Relaxed structures from a DFT study of NiSi (Pnma); MnP-type structure, axes b < a < c, in shear on (010) along [001]

They can include metastable forms, forms that only their symmetry keeps from distorting, and reference structures, such as a clean host or a free molecule. Many lattices were held, and may come from another functional.

The crystal (NiSi), relaxed in r2SCAN with its shear strain held at 1.4% and its other strains free:
{"group": "P2_1/c", "cell": {"a": 3.348, "b": 5.109, "c": 6.451, "beta": 120.46}, "sites": [["Ni", "4e", 0.0603, 0.5078, 0.8112], ["Si", "4e", 0.3355, 0.1787, 0.0837]]}

The crystal (NiSi), relaxed in r2SCAN with its shear strain held at 3.5% and its other strains free:
{"group": "P2_1/c", "cell": {"a": 3.355, "b": 5.105, "c": 6.394, "beta": 119.62}, "sites": [["Ni", "4e", 0.059, 0.5079, 0.3108], ["Si", "4e", 0.3385, 0.1791, 0.5839]]}

The crystal (NiSi), relaxed in r2SCAN with its shear strain held at 7% and its other strains free:
{"group": "P2_1/c", "cell": {"a": 3.379, "b": 5.089, "c": 6.304, "beta": 118.35}, "sites": [["Ni", "4e", 0.0564, 0.508, 0.8097], ["Si", "4e", 0.3444, 0.1802, 0.0849]]}

The crystal (NiSi), relaxed in r2SCAN with its shear strain held at 10.5% and its other strains free:
{"group": "P2_1/c", "cell": {"a": 3.409, "b": 5.043, "c": 6.259, "beta": 116.89}, "sites": [["Ni", "4e", 0.0461, 0.5076, 0.8056], ["Si", "4e", 0.3494, 0.1835, 0.085]]}

The crystal (NiSi), relaxed in r2SCAN with its shear strain held at 14% and its other strains free:
{"group": "P2_1/c", "cell": {"a": 3.43, "b": 4.972, "c": 6.264, "beta": 115.0}, "sites": [["Ni", "4e", 0.4719, 0.0063, 0.2027], ["Si", "4e", 0.1457, 0.6907, 0.917]]}

The crystal (NiSi), relaxed in r2SCAN with its shear strain held at 8.75% and its other strains free:
{"group": "P2_1/c", "cell": {"a": 3.393, "b": 5.069, "c": 6.276, "beta": 117.64}, "sites": [["Ni", "4e", 0.4479, 0.0079, 0.192], ["Si", "4e", 0.153, 0.6816, 0.915]]}

The crystal (NiSi), relaxed in r2SCAN with its shear strain held at 12.25% and its other strains free:
{"group": "P2_1/c", "cell": {"a": 3.422, "b": 5.008, "c": 6.256, "beta": 116.01}, "sites": [["Ni", "4e", 0.0381, 0.5072, 0.3018], ["Si", "4e", 0.3518, 0.1865, 0.5843]]}

The crystal (NiSi), relaxed in r2SCAN with its shear strain held at 11.24% and its other strains free:
{"group": "P2_1/c", "cell": {"a": 3.415, "b": 5.028, "c": 6.257, "beta": 116.53}, "sites": [["Ni", "4e", 0.4571, 0.0074, 0.1958], ["Si", "4e", 0.1495, 0.6847, 0.9152]]}

The crystal (NiSi), relaxed in PBEsol with its shear strain held at 1.4% and its other strains free:
{"group": "P2_1/c", "cell": {"a": 3.362, "b": 5.104, "c": 6.417, "beta": 120.79}, "sites": [["Ni", "4e", 0.4376, 0.0094, 0.187], ["Si", "4e", 0.161, 0.6788, 0.913]]}

The crystal (NiSi), relaxed in PBEsol with its shear strain held at 3.5% and its other strains free:
{"group": "P2_1/c", "cell": {"a": 3.372, "b": 5.098, "c": 6.358, "beta": 120.0}, "sites": [["Ni", "4e", 0.4385, 0.0095, 0.1873], ["Si", "4e", 0.1573, 0.6791, 0.9124]]}

The crystal (NiSi), relaxed in PBEsol with its shear strain held at 7% and its other strains free:
{"group": "P2_1/c", "cell": {"a": 3.401, "b": 5.078, "c": 6.265, "beta": 118.83}, "sites": [["Ni", "4e", 0.4407, 0.0098, 0.1884], ["Si", "4e", 0.1505, 0.6801, 0.9109]]}

The crystal (NiSi), relaxed in PBEsol with its shear strain held at 10.5% and its other strains free:
{"group": "P2_1/c", "cell": {"a": 3.44, "b": 5.034, "c": 6.203, "beta": 117.59}, "sites": [["Ni", "4e", 0.0525, 0.5095, 0.8084], ["Si", "4e", 0.3564, 0.1829, 0.0903]]}

The crystal (NiSi), relaxed in PBEsol with its shear strain held at 14% and its other strains free:
{"group": "P2_1/c", "cell": {"a": 3.464, "b": 4.971, "c": 6.194, "beta": 115.84}, "sites": [["Ni", "4e", 0.4624, 0.0083, 0.1988], ["Si", "4e", 0.138, 0.6896, 0.9112]]}

The crystal (NiSi), relaxed in PBEsol with its shear strain held at 8.75% and its other strains free:
{"group": "P2_1/c", "cell": {"a": 3.421, "b": 5.062, "c": 6.226, "beta": 118.26}, "sites": [["Ni", "4e", 0.443, 0.0098, 0.1896], ["Si", "4e", 0.1469, 0.6812, 0.9101]]}

The crystal (NiSi), relaxed in PBEsol with its shear strain held at 13.13% and its other strains free:
{"group": "P2_1/c", "cell": {"a": 3.463, "b": 4.987, "c": 6.191, "beta": 116.38}, "sites": [["Ni", "4e", 0.0428, 0.509, 0.3036], ["Si", "4e", 0.3608, 0.1872, 0.5897]]}

The crystal (NiSi), relaxed in PBEsol with its shear strain held at 12.25% and its other strains free:
{"group": "P2_1/c", "cell": {"a": 3.458, "b": 5.0, "c": 6.193, "beta": 116.84}, "sites": [["Ni", "4e", 0.0465, 0.5093, 0.8054], ["Si", "4e", 0.3595, 0.1855, 0.0902]]}

The crystal (NiSi), relaxed in RPBE with its shear strain held at 1.4% and its other strains free:
{"group": "P2_1/c", "cell": {"a": 3.375, "b": 5.214, "c": 6.555, "beta": 120.18}, "sites": [["Ni", "4e", 0.4393, 0.0078, 0.1886], ["Si", "4e", 0.1655, 0.6786, 0.9175]]}

The crystal (NiSi), relaxed in RPBE with its shear strain held at 3.5% and its other strains free:
{"group": "P2_1/c", "cell": {"a": 3.384, "b": 5.208, "c": 6.498, "beta": 119.36}, "sites": [["Ni", "4e", 0.4406, 0.0078, 0.189], ["Si", "4e", 0.1622, 0.6789, 0.9172]]}

The crystal (NiSi), relaxed in RPBE with its shear strain held at 7% and its other strains free:
{"group": "P2_1/c", "cell": {"a": 3.411, "b": 5.186, "c": 6.41, "beta": 118.1}, "sites": [["Ni", "4e", 0.4437, 0.0079, 0.1902], ["Si", "4e", 0.1558, 0.6802, 0.9161]]}

The crystal (NiSi), relaxed in RPBE with its shear strain held at 10.5% and its other strains free:
{"group": "P2_1/c", "cell": {"a": 3.443, "b": 5.141, "c": 6.357, "beta": 116.7}, "sites": [["Ni", "4e", 0.4516, 0.0077, 0.1938], ["Si", "4e", 0.1496, 0.6834, 0.9157]]}

The crystal (NiSi), relaxed in RPBE with its shear strain held at 14% and its other strains free:
{"group": "P2_1/c", "cell": {"a": 3.472, "b": 5.073, "c": 6.342, "beta": 115.03}, "sites": [["Ni", "4e", 0.4665, 0.0065, 0.2005], ["Si", "4e", 0.1435, 0.6895, 0.9166]]}

The crystal (NiSi), relaxed in RPBE with its shear strain held at 17.5% and its other strains free:
{"group": "P2_1/c", "cell": {"a": 3.524, "b": 4.984, "c": 6.33, "beta": 113.65}, "sites": [["Ni", "4e", 0.4822, 0.0057, 0.2091], ["Si", "4e", 0.132, 0.6999, 0.9163]]}

The crystal (NiSi), relaxed in RPBE with its shear strain held at 8.75% and its other strains free:
{"group": "P2_1/c", "cell": {"a": 3.426, "b": 5.167, "c": 6.379, "beta": 117.41}, "sites": [["Ni", "4e", 0.0528, 0.5078, 0.3083], ["Si", "4e", 0.3472, 0.1815, 0.5842]]}

The crystal (NiSi), relaxed in RPBE with its shear strain held at 12.06% and its other strains free:
{"group": "P2_1/c", "cell": {"a": 3.461, "b": 5.112, "c": 6.343, "beta": 116.06}, "sites": [["Ni", "4e", 0.0432, 0.5073, 0.3039], ["Si", "4e", 0.3532, 0.1853, 0.5844]]}

The crystal (NiSi), relaxed in RPBE with its shear strain held at 13.03% and its other strains free:
{"group": "P2_1/c", "cell": {"a": 3.469, "b": 5.093, "c": 6.339, "beta": 115.59}, "sites": [["Ni", "4e", 0.461, 0.007, 0.698], ["Si", "4e", 0.1452, 0.687, 0.4159]]}
